Relaxed structures from a DFT study of these cases:
- an O vacancy with added 2 F near the interface of amorphous HfO2 on amorphous In2O3
- an O vacancy near the interface of amorphous HfO2 on amorphous In2O3

They can include metastable forms and reference structures, such as a clean host or a free molecule. Learned potentials proposed many of the starting structures, and made any amorphous part.

A periodic cell (F2Hf40In52O157, charge +1, net moment 1 μB), relaxed in r2SCAN:
251
Lattice="11 0 0 0 11 0 0 0 26.2338" pbc="T T T"
O 10.889 9.499 0.01
Hf 7.719 8.152 0.225
O 5.841 9.473 0.249
Hf 5.583 5.496 0.341
O 9.53 7.158 0.273
O 0.002 4.584 0.419
O 3.895 6.465 0.522
In 9.842 0.239 0.637
O 1.076 0.841 0.563
In 1.812 5.713 0.597
O 7.74 0.876 0.744
O 2.73 3.692 0.983
O 2.8 9.692 1.104
In 5.735 0.348 1.387
In 0.777 2.916 1.419
In 4.317 8.302 1.425
O 3.789 1.283 1.582
O 6.504 7.188 1.648
O 8.67 9.341 1.679
O 9.918 1.988 1.891
In 10.726 8.329 1.909
In 7.941 2.864 2.052
O 5.58 4.608 2.109
O 1.521 7.263 2.091
In 2.135 0.153 2.453
O 6.107 2.019 2.641
In 4.192 3.066 2.703
O 1.031 4.76 2.905
O 8.269 4.723 3.027
O 0.202 10.192 3.067
O 5.625 10.157 3.214
O 1.387 1.954 3.291
In 7.485 9.166 3.344
O 4.251 7.495 3.394
In 6.512 5.924 3.456
In 10.165 5.326 3.628
In 2.361 6.431 3.802
O 10.052 7.451 3.759
In 10.3 1.41 3.914
O 8.259 1.978 4.088
O 3.507 4.497 4.186
O 7.173 7.557 4.51
O 2.675 10.543 4.5
In 6.343 0.935 4.56
O 4.345 1.974 4.647
In 1.581 3.595 4.676
O 10.439 3.403 4.757
In 4.227 9.03 4.852
O 7.891 10.417 4.946
In 0.788 9.566 5.037
O 2.235 8.03 5.297
O 6.422 4.978 5.407
In 8.31 3.555 5.516
O 1.277 5.569 5.584
O 10.719 0.45 5.697
O 9.24 5.466 5.69
In 8.97 7.497 5.66
In 4.805 3.685 5.817
In 3.199 0.844 6.135
O 6.696 2.359 6.219
O 5.096 10.658 6.161
O 1.833 2.539 6.464
O 10.369 8.876 6.483
O 4.62 7.875 6.622
In 8.995 10.534 6.665
In 10.766 4.911 7.041
In 2.625 6.71 7.009
In 6.023 6.297 7.129
O 4.182 5.158 7.248
O 7.587 7.848 7.197
O 9.637 3.062 7.418
In 0.33 1.547 7.544
O 4.218 2.297 7.46
O 1.879 10.855 7.614
In 6.001 1.311 7.857
In 5.731 9.285 7.856
O 7.405 10.718 8.075
O 1.581 5.012 8.155
O 10.123 6.481 8.293
O 10.121 0.068 8.412
In 2.955 3.564 8.517
O 7.282 5.088 8.573
O 1.726 7.687 8.619
In 0.355 9.227 8.592
O 4.703 10.898 9.001
In 8.289 7.098 9.071
O 5.907 7.574 9.072
In 8.688 3.43 9.326
O 1.52 2.112 9.385
In 2.656 0.268 9.602
O 6.637 2.309 9.597
In 0.708 6.056 9.734
O 9.544 8.83 9.718
O 10.441 4.333 9.913
In 8.615 10.763 10.007
In 6.023 4.412 10.143
O 4.033 4.057 10.199
O 1.317 9.949 10.493
O 9.336 1.754 10.651
In 5.608 0.745 10.842
O 6.693 9.951 10.833
In 0.359 2.901 11.07
O 7.916 7.188 11.149
In 5.704 7.913 11.097
O 7.818 4.211 11.271
O 3.627 0.923 11.381
O 3.576 7.405 11.374
O 1.631 4.758 11.491
O 0.406 7.155 11.48
O 5.698 5.8 11.716
In 9.614 8.249 11.824
In 3.625 5.329 11.933
In 1.964 8.564 11.914
O 8.99 10.268 12.127
In 8.269 2.558 12.411
O 6.684 1.176 12.542
O 0.998 1.632 12.737
O 10.226 3.681 12.833
In 7.608 5.79 12.77
In 3.106 2.086 13.003
In 0.185 5.515 12.957
O 4.413 3.623 13.145
O 5.996 8.467 13.09
In 10.539 0.05 13.236
In 7.116 10.245 13.293
O 9.415 6.786 13.432
O 0.14 9.065 13.374
O 3.034 8.954 13.688
O 9.324 1.623 14.006
O 7.243 3.677 14.143
O 1.503 4.084 14.24
O 3.927 6.002 14.151
Hf 4.665 7.937 14.509
Hf 0.163 2.674 14.608
O 6.54 6.194 14.564
F 5.121 10.233 14.626
O 0.727 6.568 14.707
O 3.423 1.1 14.785
Hf 5.327 4.386 14.807
O 8.518 9.202 14.79
In 2.218 10.377 14.89
O 0.498 0.512 15.123
Hf 10.289 8.009 15.106
O 7.092 0.559 15.191
Hf 2.334 5.578 15.522
Hf 8.014 2.358 15.572
O 9.752 3.73 15.645
O 3.565 3.95 15.947
O 1.108 8.807 15.921
Hf 5.004 0.76 16.11
O 5.745 8.245 16.112
O 5.903 2.671 16.198
O 3.137 7.347 16.223
O 9.199 6.577 16.25
Hf 7.077 6.906 16.482
F 3.551 9.884 16.523
Hf 8.152 10.28 16.511
O 9.243 0.989 16.611
O 0.951 2.45 16.573
O 5.687 5.367 16.72
O 10.124 9.466 16.842
Hf 9.415 4.814 17.288
O 1.633 5.091 17.342
Hf 0.155 0.792 17.424
O 8.055 3.313 17.449
O 6.221 10.717 17.379
O 3.705 1.235 17.609
Hf 2.589 3.193 17.632
Hf 2.276 8.405 17.681
O 7.858 8.472 17.688
Hf 6.26 4.034 18.022
O 1.457 10.343 18.044
O 7.637 5.689 18.245
O 0.507 7.484 18.178
O 4.417 3.49 18.571
O 10.573 4.467 18.821
Hf 9.864 8.671 18.795
O 8.467 10.477 18.765
O 1.551 1.75 18.935
O 10.149 1.549 19.072
Hf 6.556 9.737 19.082
O 2.967 6.665 19.226
O 3.34 9.184 19.266
Hf 2.99 0.246 19.352
Hf 1.121 5.848 19.4
O 5.874 7.895 19.395
O 2.171 4.006 19.63
O 9.057 7.238 19.895
O 5.058 10.898 19.854
O 6.159 4.486 20.091
Hf 0.267 2.948 20.151
Hf 7.157 6.429 20.236
O 10.429 9.89 20.277
Hf 8.967 0.616 20.444
Hf 4.127 3.645 20.549
Hf 4.026 7.691 20.505
O 7.244 1.827 20.605
O 0.525 7.427 20.711
O 3.642 1.725 20.827
O 7.222 10.242 21.035
O 0.289 4.92 21.201
O 1.917 10.774 21.195
O 8.461 5.15 21.279
O 9.612 2.497 21.35
O 5.467 6.66 21.487
Hf 5.685 0.791 21.568
Hf 0.84 9.136 21.744
Hf 7.486 3.509 21.839
O 3.237 4.789 21.932
Hf 9.907 6.55 21.87
O 1.119 2.491 21.99
O 7.81 7.588 22.001
O 2.797 8.07 22.029
O 5.405 2.855 22.153
O 9.339 0.136 22.393
O 10.014 8.537 22.664
O 4.278 10.916 22.705
Hf 2.497 1.065 22.802
Hf 8.062 9.565 22.883
Hf 1.339 4.45 23.027
O 6.473 4.807 23.179
O 0.652 6.455 23.233
Hf 10.253 1.792 23.301
Hf 6.495 6.82 23.395
O 6.803 0.333 23.499
O 8.232 2.792 23.523
Hf 4.454 4.426 23.614
O 6.167 8.851 23.614
O 0.834 0.6 23.812
O 3.017 2.846 23.781
O 1.169 9.04 23.822
O 9.216 6.284 23.907
O 10.783 3.664 24.013
O 4.574 6.462 23.962
Hf 2.631 7.322 24.011
O 2.532 5.237 24.491
Hf 5.04 10.31 24.531
Hf 10.484 7.877 24.704
O 3.159 0.451 24.847
O 8.578 9.016 24.805
O 3.534 8.931 24.904
O 9.38 1.13 25.029
Hf 7.454 1.784 25.114
In 9.419 4.755 25.341
O 6.897 6.566 25.421
O 5.004 3.9 25.497
O 5.506 1.136 25.574
O 1.295 7.371 25.614
Hf 1.795 10.114 25.555
In 3.566 2.259 25.866
O 7.856 3.599 26.193

A periodic cell (F2Hf40In52O157, charge +2), relaxed in r2SCAN:
251
Lattice="11 0 0 0 11 0 0 0 26.2338" pbc="T T T"
O 10.848 9.481 -0.003
O 9.525 7.124 0.242
Hf 7.731 8.112 0.183
Hf 5.696 5.396 0.333
O 5.84 9.443 0.284
O 0.046 4.561 0.428
In 1.885 5.66 0.42
O 3.981 6.36 0.512
In 9.816 0.248 0.617
O 1.037 0.779 0.64
O 7.708 0.927 0.758
O 2.741 3.657 1.014
O 2.745 9.565 1.171
In 5.739 0.312 1.424
In 0.78 2.879 1.426
In 4.341 8.229 1.353
O 3.784 1.228 1.62
O 6.582 7.089 1.606
O 8.658 9.346 1.635
O 9.904 1.991 1.908
In 10.711 8.294 1.867
O 1.473 7.097 2.024
In 7.917 2.846 2.075
O 5.613 4.537 2.123
In 2.124 0.109 2.475
O 6.104 1.97 2.696
In 4.197 3.022 2.729
O 1.002 4.741 2.95
O 8.236 4.667 3.145
O 0.216 10.116 3.077
O 1.383 1.937 3.31
In 7.524 9.159 3.325
O 5.643 10.124 3.254
O 4.293 7.441 3.351
In 6.455 5.927 3.462
In 10.142 5.332 3.646
O 10.014 7.444 3.719
In 2.405 6.384 3.764
In 10.299 1.396 3.927
O 8.266 1.948 4.118
O 3.504 4.479 4.185
O 7.147 7.565 4.497
O 2.691 10.515 4.523
In 6.351 0.9 4.603
O 4.337 1.967 4.678
In 1.588 3.569 4.7
O 10.442 3.4 4.776
In 4.267 9.005 4.819
O 7.927 10.382 4.949
In 0.804 9.528 5.041
O 2.266 7.984 5.234
O 6.403 4.996 5.424
In 8.274 3.594 5.465
O 1.285 5.551 5.586
In 8.937 7.513 5.641
O 10.746 0.43 5.702
O 9.247 5.486 5.709
In 4.81 3.672 5.838
In 3.215 0.82 6.156
O 6.699 2.376 6.227
O 5.122 10.653 6.169
O 1.851 2.527 6.477
O 10.382 8.837 6.486
O 4.624 7.879 6.626
In 9.023 10.517 6.671
In 10.777 4.905 7.03
In 2.637 6.694 6.976
In 6.02 6.305 7.152
O 7.59 7.852 7.207
O 4.179 5.157 7.25
O 9.667 3.076 7.439
O 4.227 2.287 7.487
In 0.341 1.552 7.551
O 1.898 10.852 7.641
In 6.027 1.33 7.881
In 5.742 9.297 7.865
O 7.43 10.732 8.073
O 1.575 4.994 8.162
O 10.145 0.064 8.415
O 10.093 6.388 8.384
In 2.974 3.568 8.535
O 7.285 5.125 8.592
O 1.697 7.662 8.564
In 0.402 9.261 8.614
O 4.734 10.908 9.022
In 8.258 7.137 9.112
O 5.934 7.617 9.121
In 8.693 3.461 9.321
O 1.525 2.122 9.388
In 2.689 0.29 9.623
O 6.652 2.347 9.61
O 9.575 8.818 9.706
In 0.767 6.054 9.757
O 10.438 4.37 9.981
In 8.644 10.773 9.995
O 4.049 4.13 10.191
In 6.037 4.454 10.171
O 1.367 9.942 10.495
O 9.36 1.785 10.626
O 6.739 9.989 10.849
In 5.626 0.774 10.865
In 0.374 2.871 11.075
O 7.907 7.267 11.213
In 5.707 7.981 11.168
O 7.841 4.253 11.271
O 3.646 1.009 11.371
O 3.579 7.428 11.351
O 1.657 4.733 11.497
O 0.467 7.152 11.484
O 5.72 5.857 11.746
In 9.679 8.245 11.819
In 3.645 5.361 11.943
In 1.996 8.6 11.976
O 9.067 10.28 12.082
In 8.301 2.588 12.396
O 6.734 1.209 12.536
O 1.003 1.622 12.746
O 10.239 3.669 12.829
In 7.648 5.8 12.789
In 0.217 5.495 12.947
In 3.098 2.115 13.038
O 4.428 3.648 13.131
O 5.829 8.744 13.162
In 10.559 0.023 13.275
O 0.188 9.037 13.35
In 7.237 10.283 13.252
O 9.472 6.777 13.425
O 3.072 9.026 13.717
O 9.295 1.603 13.999
O 7.255 3.693 14.129
O 3.945 6.026 14.152
O 1.534 4.032 14.252
O 6.545 6.223 14.545
Hf 0.151 2.664 14.626
Hf 4.628 7.971 14.626
O 3.564 1.02 14.722
O 0.762 6.496 14.709
Hf 5.354 4.404 14.786
O 8.709 9.306 14.755
In 2.216 10.377 15.047
O 0.488 0.528 15.117
Hf 10.38 8.003 15.107
O 6.945 0.454 15.165
Hf 2.387 5.554 15.535
Hf 7.995 2.334 15.558
O 9.726 3.71 15.635
F 4.174 9.887 15.843
O 3.581 3.899 15.926
O 6.093 8.442 15.914
O 1.15 8.717 15.867
Hf 5.01 0.847 16.194
O 5.931 2.715 16.188
O 9.195 6.572 16.23
O 3.246 7.324 16.247
Hf 7.127 6.903 16.48
Hf 8.117 10.233 16.514
O 9.172 0.973 16.577
O 0.916 2.413 16.604
O 5.701 5.405 16.698
O 10.152 9.617 16.976
Hf 9.416 4.798 17.302
Hf 0.102 0.706 17.4
O 8.051 3.3 17.433
O 1.701 5.065 17.355
O 6.233 10.835 17.51
Hf 2.587 3.136 17.633
O 1.772 10.435 17.565
O 3.734 1.211 17.651
Hf 2.174 8.358 17.652
O 7.908 8.459 17.686
Hf 6.272 4.07 18.01
O 0.416 7.382 18.117
F 4.083 9.081 18.18
O 7.671 5.658 18.264
O 4.417 3.545 18.517
O 10.605 4.434 18.806
Hf 9.839 8.629 18.816
O 8.421 10.436 18.794
O 10.099 1.548 19.038
O 1.512 1.613 18.971
Hf 6.53 9.628 19.053
O 2.961 6.771 19.193
O 5.931 7.737 19.216
Hf 2.877 0.113 19.378
Hf 1.188 5.816 19.393
O 2.176 3.906 19.619
O 2.227 9.157 19.716
O 8.934 7.288 19.949
Hf 0.241 2.908 20.149
O 6.125 4.463 20.114
O 10.502 9.932 20.169
O 4.792 10.178 20.211
Hf 7.085 6.41 20.296
Hf 4.033 8.033 20.332
Hf 8.919 0.61 20.415
O 3.92 1.58 20.547
Hf 4.155 3.562 20.512
O 7.155 1.762 20.595
O 0.424 7.346 20.63
O 7.194 10.198 21.011
O 0.303 4.871 21.192
O 8.467 5.101 21.247
O 9.563 2.488 21.334
O 1.861 10.97 21.317
O 5.362 6.891 21.434
Hf 0.969 9.127 21.549
Hf 5.629 0.663 21.584
Hf 7.44 3.482 21.802
Hf 9.882 6.534 21.831
O 3.211 4.651 21.933
O 1.091 2.473 22.027
O 2.847 8.069 21.99
O 7.786 7.529 22.068
O 5.352 2.803 22.193
O 9.307 0.134 22.367
O 10.034 8.541 22.577
O 4.197 0.013 22.819
Hf 8.075 9.543 22.857
Hf 2.365 1.048 22.98
Hf 1.316 4.422 23.009
O 6.403 4.871 23.03
O 0.728 6.491 23.14
Hf 10.173 1.811 23.313
Hf 6.325 6.883 23.352
O 6.755 0.358 23.484
O 8.169 2.829 23.528
Hf 4.434 4.364 23.58
O 6.15 8.9 23.622
O 1.203 9.104 23.736
O 2.976 2.824 23.861
O 9.358 6.284 23.913
O 4.473 6.414 23.906
Hf 2.617 7.338 23.913
O 0.725 0.666 23.99
O 10.739 3.679 24.012
O 2.471 5.229 24.51
Hf 10.491 7.926 24.611
Hf 5.007 10.319 24.56
O 8.594 9.012 24.77
O 3.545 8.887 24.927
O 3.101 0.4 24.981
O 9.285 1.153 25.034
Hf 7.383 1.832 25.115
O 6.873 6.567 25.34
In 9.437 4.801 25.384
O 5.051 3.839 25.457
O 5.479 1.108 25.613
O 1.298 7.437 25.57
Hf 1.776 10.01 25.598
In 3.572 2.234 25.905
O 7.805 3.691 26.229

A periodic cell (F2Hf40In52O157, charge +2), relaxed in r2SCAN:
251
Lattice="11 0 0 0 11 0 0 0 26.2338" pbc="T T T"
O 10.887 9.49 0.013
Hf 7.721 8.148 0.208
Hf 5.625 5.458 0.343
O 9.53 7.15 0.272
O 5.848 9.469 0.254
O 0.012 4.571 0.428
In 1.859 5.665 0.487
O 3.932 6.431 0.529
In 9.829 0.227 0.63
O 1.077 0.816 0.577
O 7.733 0.89 0.746
O 2.727 3.667 0.992
O 2.77 9.619 1.141
In 5.741 0.338 1.392
In 0.772 2.886 1.404
In 4.357 8.281 1.403
O 3.787 1.256 1.588
O 6.523 7.176 1.65
O 8.669 9.347 1.667
O 9.914 1.974 1.896
In 10.713 8.315 1.891
In 7.935 2.857 2.056
O 5.592 4.58 2.12
O 1.472 7.142 2.067
In 2.136 0.132 2.46
O 6.11 1.996 2.662
In 4.196 3.043 2.706
O 1.01 4.759 2.93
O 8.251 4.703 3.072
O 0.213 10.158 3.067
O 5.619 10.136 3.216
O 1.385 1.95 3.287
In 7.487 9.157 3.33
O 4.259 7.474 3.382
In 6.487 5.926 3.462
In 10.144 5.334 3.634
O 10.04 7.451 3.745
In 2.393 6.407 3.797
In 10.297 1.396 3.915
O 8.265 1.977 4.101
O 3.501 4.484 4.178
O 7.16 7.559 4.511
O 2.674 10.532 4.51
In 6.342 0.919 4.574
O 4.336 1.971 4.653
In 1.588 3.575 4.684
O 10.447 3.401 4.751
In 4.237 9.023 4.839
O 7.904 10.408 4.933
In 0.788 9.549 5.041
O 2.24 8.009 5.273
O 6.416 4.982 5.415
In 8.291 3.574 5.502
O 1.292 5.552 5.588
In 8.954 7.502 5.648
O 10.722 0.437 5.696
O 9.252 5.471 5.701
In 4.808 3.676 5.822
In 3.201 0.832 6.143
O 6.692 2.363 6.218
O 5.102 10.655 6.154
O 1.831 2.534 6.469
O 10.369 8.855 6.49
O 4.617 7.875 6.62
In 8.996 10.522 6.663
In 10.784 4.897 7.034
In 2.635 6.703 6.997
In 6.02 6.297 7.138
O 4.179 5.153 7.245
O 7.595 7.841 7.202
O 9.645 3.069 7.418
In 0.326 1.543 7.546
O 4.216 2.291 7.463
O 1.876 10.853 7.621
In 6.005 1.314 7.861
In 5.729 9.289 7.86
O 7.405 10.718 8.064
O 1.58 5.006 8.164
O 10.121 6.419 8.346
O 10.115 0.067 8.411
In 2.959 3.56 8.522
O 7.282 5.092 8.575
O 1.696 7.673 8.589
In 0.364 9.25 8.606
O 4.702 10.902 8.995
In 8.279 7.105 9.084
O 5.903 7.573 9.069
In 8.673 3.429 9.321
O 1.511 2.117 9.384
In 2.662 0.278 9.607
O 6.636 2.315 9.598
O 9.552 8.821 9.715
In 0.751 6.051 9.764
O 10.428 4.351 9.92
In 8.614 10.759 10.006
O 4.031 4.066 10.2
In 6.02 4.419 10.151
O 1.335 9.94 10.483
O 9.338 1.765 10.641
In 5.609 0.742 10.844
O 6.694 9.952 10.804
In 0.354 2.891 11.071
In 5.704 7.919 11.096
O 7.912 7.196 11.154
O 7.817 4.222 11.266
O 3.559 7.395 11.321
O 3.63 0.936 11.376
O 1.621 4.759 11.482
O 0.412 7.16 11.488
O 5.694 5.809 11.722
In 9.616 8.25 11.836
In 3.622 5.324 11.942
In 1.966 8.569 11.927
O 8.99 10.271 12.118
In 8.263 2.568 12.407
O 6.693 1.173 12.536
O 0.994 1.634 12.734
O 10.223 3.687 12.808
In 7.609 5.798 12.783
In 3.103 2.08 13.011
In 0.177 5.523 12.971
O 4.411 3.619 13.143
O 6.007 8.476 13.08
In 10.52 0.052 13.257
In 7.124 10.25 13.311
O 9.418 6.789 13.433
O 0.155 9.075 13.368
O 3.066 8.946 13.669
O 9.319 1.642 14.002
O 7.242 3.699 14.135
O 3.919 6.006 14.13
O 1.501 4.094 14.23
Hf 4.689 7.933 14.517
Hf 0.166 2.678 14.609
O 6.516 6.219 14.562
F 5.133 10.24 14.613
O 0.727 6.565 14.72
O 3.41 1.085 14.784
Hf 5.324 4.391 14.806
O 8.559 9.246 14.785
In 2.206 10.356 14.88
O 0.493 0.528 15.122
Hf 10.338 8.051 15.14
O 7.087 0.572 15.192
Hf 2.344 5.587 15.525
Hf 8.01 2.371 15.57
O 9.752 3.745 15.631
O 3.563 3.952 15.939
O 1.139 8.825 15.895
Hf 4.998 0.76 16.107
O 5.787 8.278 16.104
O 5.901 2.68 16.191
O 3.206 7.325 16.235
O 9.203 6.596 16.254
Hf 7.092 6.91 16.489
F 3.573 9.895 16.512
Hf 8.146 10.292 16.52
O 9.235 1.002 16.609
O 0.947 2.467 16.569
O 5.696 5.374 16.716
O 10.088 9.472 16.877
Hf 9.423 4.825 17.281
O 1.642 5.103 17.346
Hf 0.149 0.808 17.421
O 8.059 3.327 17.441
O 6.219 10.733 17.389
O 3.705 1.245 17.611
Hf 2.589 3.197 17.634
Hf 2.255 8.429 17.619
O 7.855 8.478 17.702
Hf 6.262 4.041 18.021
O 1.452 10.367 18.03
O 7.641 5.695 18.247
O 0.513 7.492 18.17
O 4.415 3.506 18.566
O 10.576 4.475 18.82
Hf 9.87 8.678 18.812
O 8.46 10.488 18.777
O 1.543 1.758 18.93
O 10.141 1.559 19.074
Hf 6.555 9.743 19.086
O 3.304 9.177 19.239
Hf 2.978 0.245 19.343
O 2.991 6.619 19.263
Hf 1.132 5.857 19.396
O 5.874 7.899 19.387
O 2.164 4.003 19.636
O 9.054 7.242 19.904
O 5.037 10.872 19.867
Hf 0.26 2.957 20.148
O 6.159 4.49 20.093
Hf 7.154 6.433 20.233
O 10.43 9.907 20.287
Hf 8.96 0.628 20.448
Hf 4.119 3.659 20.543
Hf 4.024 7.71 20.485
O 7.232 1.833 20.608
O 0.516 7.441 20.701
O 3.652 1.733 20.816
O 7.213 10.251 21.044
O 0.286 4.93 21.206
O 1.918 10.786 21.194
O 8.455 5.158 21.285
O 9.604 2.509 21.356
O 5.463 6.67 21.481
Hf 5.669 0.801 21.56
Hf 0.84 9.147 21.738
Hf 7.481 3.517 21.84
Hf 9.905 6.557 21.864
O 1.113 2.499 21.992
O 3.227 4.783 21.951
O 7.806 7.595 22.008
O 2.796 8.088 22.019
O 5.396 2.867 22.16
O 9.331 0.147 22.4
O 10.015 8.544 22.663
O 4.272 10.929 22.716
Hf 2.485 1.068 22.806
Hf 8.06 9.572 22.882
Hf 1.337 4.452 23.022
O 6.47 4.813 23.187
O 0.674 6.472 23.226
Hf 10.248 1.802 23.302
Hf 6.471 6.83 23.38
O 6.798 0.344 23.512
O 8.228 2.81 23.534
Hf 4.457 4.416 23.611
O 6.169 8.858 23.626
O 0.825 0.611 23.814
O 3.013 2.841 23.793
O 1.174 9.053 23.819
O 9.242 6.287 23.912
O 4.555 6.46 23.939
O 10.785 3.672 24.024
Hf 2.636 7.334 23.984
O 2.518 5.238 24.514
Hf 5.039 10.319 24.528
Hf 10.486 7.883 24.693
O 8.589 9.025 24.807
O 3.149 0.435 24.865
O 3.541 8.922 24.915
O 9.374 1.148 25.039
Hf 7.445 1.791 25.109
In 9.418 4.757 25.346
O 6.893 6.571 25.409
O 5.001 3.887 25.499
O 5.5 1.134 25.585
O 1.306 7.388 25.612
Hf 1.801 10.086 25.567
In 3.566 2.244 25.866
O 7.833 3.629 26.21

A periodic cell (F2Hf40In52O157), relaxed in r2SCAN:
251
Lattice="11 0 0 0 11 0 0 0 26.2338" pbc="T T T"
O 7.769 3.727 0.011
O 9.527 7.13 0.24
Hf 7.72 8.107 0.203
Hf 5.743 5.374 0.344
O 5.808 9.415 0.318
O 0.034 4.579 0.417
In 1.872 5.683 0.441
O 4.01 6.33 0.489
In 9.807 0.261 0.63
O 1.013 0.81 0.634
O 7.69 0.93 0.759
O 2.735 3.668 1.01
O 2.743 9.64 1.129
In 4.224 8.21 1.317
In 5.716 0.298 1.442
In 0.766 2.917 1.453
O 3.769 1.242 1.63
O 6.658 7.009 1.598
O 8.651 9.352 1.638
O 9.889 2.006 1.92
In 10.75 8.279 1.858
O 1.565 7.179 2
In 7.898 2.841 2.086
O 5.616 4.522 2.139
In 2.102 0.128 2.469
O 6.089 1.962 2.7
In 4.19 3.027 2.738
O 1.005 4.708 2.937
O 0.214 10.11 3.068
O 8.242 4.649 3.159
O 1.363 1.928 3.324
O 4.306 7.449 3.322
In 7.537 9.169 3.338
O 5.656 10.14 3.288
In 6.468 5.922 3.469
In 10.159 5.312 3.647
In 2.382 6.376 3.735
O 10.037 7.431 3.71
In 10.288 1.414 3.945
O 8.25 1.933 4.123
O 3.506 4.486 4.19
O 7.163 7.565 4.493
O 2.697 10.517 4.515
In 6.347 0.899 4.618
O 4.335 1.968 4.687
In 1.579 3.573 4.698
O 10.427 3.394 4.82
In 4.27 9.001 4.804
In 0.811 9.527 5.026
O 7.93 10.377 4.97
O 2.275 7.982 5.214
O 6.397 4.997 5.428
In 8.27 3.586 5.468
O 1.263 5.564 5.564
In 8.956 7.511 5.644
O 10.749 0.426 5.703
O 9.226 5.484 5.691
In 4.803 3.676 5.843
In 3.214 0.818 6.161
O 6.693 2.378 6.241
O 5.118 10.661 6.184
O 1.854 2.516 6.468
O 10.396 8.843 6.473
O 4.632 7.887 6.613
In 9.031 10.513 6.683
In 10.755 4.898 7.01
In 2.623 6.689 6.956
O 4.176 5.168 7.243
In 6.018 6.312 7.156
O 7.591 7.863 7.196
In 0.344 1.551 7.548
O 4.227 2.294 7.496
O 9.659 3.061 7.453
O 1.906 10.848 7.645
In 6.025 1.337 7.905
In 5.739 9.304 7.868
O 1.569 4.975 8.125
O 7.429 10.736 8.079
O 10.093 6.418 8.315
O 10.153 0.06 8.418
In 2.97 3.571 8.544
O 7.293 5.117 8.584
O 1.724 7.658 8.555
In 0.422 9.25 8.599
O 4.729 10.916 9.042
In 8.284 7.126 9.083
O 5.936 7.617 9.112
In 8.73 3.468 9.338
O 1.532 2.113 9.379
In 2.692 0.299 9.644
O 6.649 2.338 9.638
In 0.725 6.039 9.695
O 9.585 8.826 9.693
O 10.472 4.337 10.019
In 8.635 10.768 10.004
O 4.071 4.157 10.168
In 6.06 4.445 10.169
O 1.384 9.926 10.484
O 9.353 1.758 10.63
O 6.724 9.996 10.842
In 5.604 0.783 10.906
In 0.385 2.828 11.084
O 7.928 7.256 11.185
In 5.734 7.984 11.167
O 7.863 4.239 11.274
O 3.625 1.074 11.397
O 0.494 7.123 11.438
O 3.62 7.432 11.374
O 1.707 4.689 11.496
O 5.75 5.855 11.736
In 9.706 8.228 11.78
In 3.674 5.36 11.934
In 2.021 8.583 11.962
O 9.052 10.244 12.103
In 8.318 2.569 12.401
O 6.747 1.193 12.558
O 0.975 1.556 12.741
In 7.668 5.794 12.775
O 10.257 3.637 12.861
In 0.239 5.448 12.867
In 3.048 2.187 13.1
O 4.486 3.641 13.123
O 5.871 8.726 13.177
O 0.21 8.993 13.292
In 7.252 10.277 13.296
In 10.542 10.972 13.319
O 9.504 6.753 13.377
O 3.093 9.031 13.713
O 9.289 1.573 14.007
O 7.282 3.682 14.121
O 3.98 6.012 14.141
O 1.644 3.885 14.208
O 6.596 6.203 14.547
Hf 0.161 2.633 14.629
O 0.796 6.381 14.641
Hf 4.626 7.964 14.63
O 3.571 1.008 14.728
Hf 5.393 4.398 14.776
O 8.824 9.315 14.831
Hf 10.444 7.912 15.04
O 0.485 0.519 15.131
In 2.212 10.36 15.06
O 6.975 0.434 15.189
Hf 2.422 5.521 15.514
Hf 8.005 2.327 15.558
O 9.743 3.699 15.637
O 1.101 8.712 15.825
F 4.185 9.875 15.848
O 3.617 3.887 15.932
O 6.097 8.423 15.915
Hf 5.022 0.836 16.192
O 5.946 2.706 16.182
O 9.215 6.551 16.199
O 3.254 7.289 16.23
Hf 7.154 6.913 16.486
O 9.188 1.023 16.599
O 0.941 2.417 16.601
Hf 8.188 10.249 16.577
O 5.721 5.412 16.692
O 10.185 9.782 17.194
Hf 9.421 4.793 17.288
O 1.706 5.056 17.332
Hf 0.112 0.698 17.429
O 8.048 3.309 17.43
O 1.836 10.454 17.52
O 6.232 10.812 17.512
Hf 2.593 3.13 17.623
Hf 2.131 8.359 17.571
O 3.766 1.224 17.66
O 7.965 8.463 17.689
Hf 6.275 4.083 18.01
O 0.395 7.357 18.066
F 4.05 9.045 18.177
O 7.683 5.662 18.267
O 4.419 3.564 18.521
O 10.603 4.426 18.794
Hf 9.888 8.631 18.883
O 8.361 10.462 18.857
O 1.511 1.597 18.978
O 10.095 1.55 19.066
Hf 6.52 9.622 19.063
O 2.941 6.751 19.189
O 5.921 7.725 19.18
Hf 2.881 0.099 19.354
Hf 1.168 5.824 19.368
O 2.163 3.902 19.607
O 2.178 9.158 19.681
O 8.873 7.324 19.973
Hf 0.239 2.913 20.149
O 6.118 4.471 20.119
O 10.475 9.975 20.235
O 4.771 10.18 20.193
Hf 7.059 6.425 20.305
Hf 4.001 8.032 20.296
Hf 8.909 0.619 20.441
O 3.916 1.584 20.546
Hf 4.144 3.566 20.511
O 7.141 1.776 20.617
O 0.347 7.394 20.561
O 7.15 10.204 21.054
O 0.295 4.895 21.172
O 8.456 5.112 21.249
O 1.872 10.964 21.317
O 9.555 2.506 21.351
O 5.34 6.929 21.419
Hf 0.959 9.134 21.545
Hf 5.613 0.671 21.587
Hf 7.423 3.499 21.812
Hf 9.86 6.552 21.827
O 3.194 4.654 21.927
O 1.085 2.487 22.024
O 2.821 8.073 21.962
O 7.762 7.536 22.093
O 5.336 2.814 22.201
O 9.272 0.155 22.404
O 10.014 8.551 22.585
O 4.19 0.015 22.824
Hf 8.06 9.548 22.876
Hf 2.356 1.06 22.972
Hf 1.296 4.453 23
O 6.375 4.897 23.016
O 0.715 6.507 23.114
Hf 10.159 1.829 23.324
Hf 6.285 6.906 23.354
O 6.737 0.383 23.518
O 8.146 2.855 23.545
Hf 4.408 4.378 23.585
O 6.133 8.921 23.641
O 1.191 9.119 23.722
O 2.968 2.831 23.861
O 9.347 6.29 23.914
O 4.433 6.432 23.878
Hf 2.581 7.346 23.899
O 0.713 0.678 23.983
O 10.724 3.698 24.001
O 2.452 5.237 24.506
Hf 10.478 7.922 24.611
Hf 4.984 10.327 24.576
O 8.581 9.019 24.784
O 3.523 8.896 24.923
O 3.083 0.42 24.968
O 9.274 1.192 25.054
Hf 7.357 1.836 25.12
O 6.854 6.583 25.324
O 5.058 3.833 25.446
In 9.424 4.813 25.385
O 5.456 1.102 25.641
O 1.286 7.45 25.56
Hf 1.745 10.038 25.579
In 3.555 2.246 25.911
O 10.834 9.496 26.23
